Relaxed point defects in HfSb (P213)

Each is one defect in a periodic cell, named by the atoms that it adds and removes. Nearby atoms may have rearranged, and its site needn't be the most stable one. Unless it was free, the lattice is the bulk crystal's, which may come from another functional.

One interstitial O atom (Hf32OSb32), relaxed in r2SCAN with the lattice free:
65
Lattice="11.2529 0.008 0.008 0.008 11.2529 0.008 0.008 0.008 11.2529" pbc="T T T"
Sb 1.835 3.715 0.714
Hf 0.821 0.828 0.82
Hf 6.439 0.833 0.812
Hf 0.812 6.446 0.826
Hf 6.457 6.468 0.827
Sb 7.597 3.722 0.901
Sb 1.937 9.328 0.89
Sb 7.574 9.355 0.906
Sb 3.709 0.722 1.835
Sb 9.321 0.897 1.937
Sb 3.693 6.503 1.933
Hf 4.81 3.662 1.995
Hf 10.468 3.655 2.028
Sb 9.336 6.535 1.959
Hf 4.847 9.197 2.018
Hf 10.458 9.278 2.025
O 3.266 3.272 3.265
Hf 7.652 4.834 3.636
Hf 2.029 10.474 3.647
Hf 7.657 10.474 3.641
Sb 0.715 1.842 3.708
Sb 6.496 1.94 3.692
Hf 1.996 4.817 3.654
Sb 0.901 7.604 3.715
Sb 6.545 7.583 3.723
Hf 3.655 2.003 4.809
Hf 9.19 2.026 4.847
Sb 10.364 4.762 4.785
Hf 9.264 7.633 4.844
Hf 3.636 7.659 4.826
Sb 4.786 10.371 4.754
Sb 10.375 10.37 4.782
Sb 4.894 4.901 4.893
Hf 0.827 0.819 6.439
Hf 6.461 0.834 6.456
Sb 1.933 3.699 6.495
Sb 7.576 3.731 6.544
Hf 0.827 6.464 6.46
Hf 6.513 6.52 6.513
Sb 1.96 9.343 6.528
Sb 7.599 9.365 6.533
Sb 3.716 0.908 7.596
Sb 9.348 0.914 7.573
Sb 9.358 6.541 7.598
Sb 3.724 6.551 7.575
Hf 4.845 9.271 7.625
Hf 4.827 3.643 7.651
Hf 10.467 3.648 7.657
Hf 10.478 9.279 7.662
Hf 2.019 4.854 9.189
Sb 0.891 1.944 9.321
Sb 6.529 1.967 9.335
Hf 7.626 4.852 9.264
Sb 0.907 7.58 9.347
Hf 2.026 10.465 9.27
Hf 7.663 10.485 9.272
Sb 6.534 7.605 9.357
Sb 4.755 4.793 10.364
Sb 10.363 4.789 10.375
Sb 4.782 10.382 10.362
Sb 10.399 10.405 10.398
Hf 3.648 2.036 10.467
Hf 9.271 2.033 10.457
Hf 3.642 7.664 10.466
Hf 9.273 7.669 10.477
